Relaxed crystal structures

FeTi2O6 (P-421m), relaxed in r2SCAN+U:
{"group": "P-42_1m", "cell": {"a": 4.61, "c": 8.758}, "sites": [["Fe", "2c", 0, 0.5, 0.0819], ["Ti", "2c", 0, 0.5, 0.4161], ["Ti", "2c", 0, 0.5, 0.7549], ["O", "4e", 0.1883, 0.6883, 0.9223], ["O", "4e", 0.1923, 0.6923, 0.2451], ["O", "4e", 0.1954, 0.6954, 0.5842]]}

Fe3Ti4O13 (Cm), relaxed in r2SCAN+U:
{"group": "Cm", "cell": {"a": 10.231, "b": 3.766, "c": 12.381, "beta": 106.46}, "sites": [["Fe", "2a", 0, 0, 0], ["Fe", "2a", 0.3036, 0, 0.109], ["Fe", "2a", 0.6198, 0, 0.1989], ["Ti", "2a", 0.0821, 0, 0.7932], ["Ti", "2a", 0.5323, 0, 0.4075], ["Ti", "2a", 0.7651, 0, 0.7072], ["Ti", "2a", 0.8487, 0, 0.4932], ["O", "2a", 0.0032, 0, 0.4258], ["O", "2a", 0.1248, 0, 0.1568], ["O", "2a", 0.163, 0, 0.9556], ["O", "2a", 0.234, 0, 0.7243], ["O", "2a", 0.3815, 0, 0.4801], ["O", "2a", 0.451, 0, 0.25], ["O", "2a", 0.4593, 0, 0.0396], ["O", "2a", 0.6128, 0, 0.7793], ["O", "2a", 0.6855, 0, 0.5501], ["O", "2a", 0.6997, 0, 0.356], ["O", "2a", 0.7807, 0, 0.1216], ["O", "2a", 0.9158, 0, 0.8488], ["O", "2a", 0.9298, 0, 0.6552]]}

Fe2TiO6 (P312), relaxed in r2SCAN+U:
{"group": "P312", "cell": {"a": 4.862, "c": 4.36}, "sites": [["Fe", "1a", 0, 0, 0], ["Fe", "1d", "1/3", "2/3", 0.5], ["Ti", "1f", "2/3", "1/3", 0.5], ["O", "6l", 0.3385, -0.0135, 0.2635]]}

Fe2AlTiO6 (P1), relaxed in r2SCAN+U:
{"group": "P1", "cell": {"a": 5.002, "b": 5.023, "c": 9.476, "alpha": 76.02, "beta": 75.7, "gamma": 60.34}, "sites": [["Fe", "1a", 0, 0, 0], ["Fe", "1a", 0.1011, 0.1036, 0.6866], ["Fe", "1a", 0.5027, 0.4905, 0.4998], ["Fe", "1a", 0.8494, 0.8727, 0.4306], ["Al", "1a", 0.2523, 0.2591, 0.2393], ["Al", "1a", 0.3515, 0.3553, 0.9413], ["Ti", "1a", 0.6038, 0.6104, 0.1882], ["Ti", "1a", 0.7472, 0.7461, 0.7491], ["O", "1a", 0.0603, 0.3798, 0.8405], ["O", "1a", 0.0834, 0.8146, 0.594], ["O", "1a", 0.2488, 0.5463, 0.3334], ["O", "1a", 0.326, 0.0024, 0.0886], ["O", "1a", 0.3773, 0.7151, 0.8417], ["O", "1a", 0.4962, 0.0824, 0.5972], ["O", "1a", 0.5402, 0.8889, 0.3283], ["O", "1a", 0.5703, 0.3354, 0.091], ["O", "1a", 0.7207, 0.0596, 0.8446], ["O", "1a", 0.813, 0.4928, 0.5935], ["O", "1a", 0.8803, 0.2508, 0.3273], ["O", "1a", 0.9967, 0.5781, 0.0914]]}

Fe3Ti3O10 (Cm), relaxed in r2SCAN+U:
{"group": "Cm", "cell": {"a": 9.81, "b": 3.734, "c": 10.093, "beta": 89.78}, "sites": [["Fe", "2a", 0.192, 0, 0.25], ["Fe", "2a", 0.8126, 0, 0.7417], ["Fe", "2a", 0.1388, 0, 0.5615], ["Ti", "2a", 0.1344, 0, 0.9304], ["Ti", "2a", 0.8684, 0, 0.4349], ["Ti", "2a", 0.865, 0, 0.0654], ["O", "2a", 0.7932, 0, 0.2434], ["O", "2a", 0.2371, 0, 0.7561], ["O", "2a", 0.0464, 0, 0.1056], ["O", "2a", 0.0454, 0, 0.3849], ["O", "2a", 0.9556, 0, 0.8801], ["O", "2a", 0.9523, 0, 0.6126], ["O", "2a", 0.3136, 0, 0.052], ["O", "2a", 0.3163, 0, 0.4334], ["O", "2a", 0.6876, 0, 0.9315], ["O", "2a", 0.6961, 0, 0.5713]]}

Fe2TiO6 (P3), relaxed in r2SCAN:
{"group": "P3", "cell": {"a": 4.833, "c": 4.341}, "sites": [["Fe", "1a", 0, 0, 0], ["Fe", "1b", "1/3", "2/3", 0.4739], ["Ti", "1c", "2/3", "1/3", 0.5216], ["O", "3d", 0.0129, 0.3522, 0.2554], ["O", "3d", 0.0163, 0.6675, 0.7301]]}
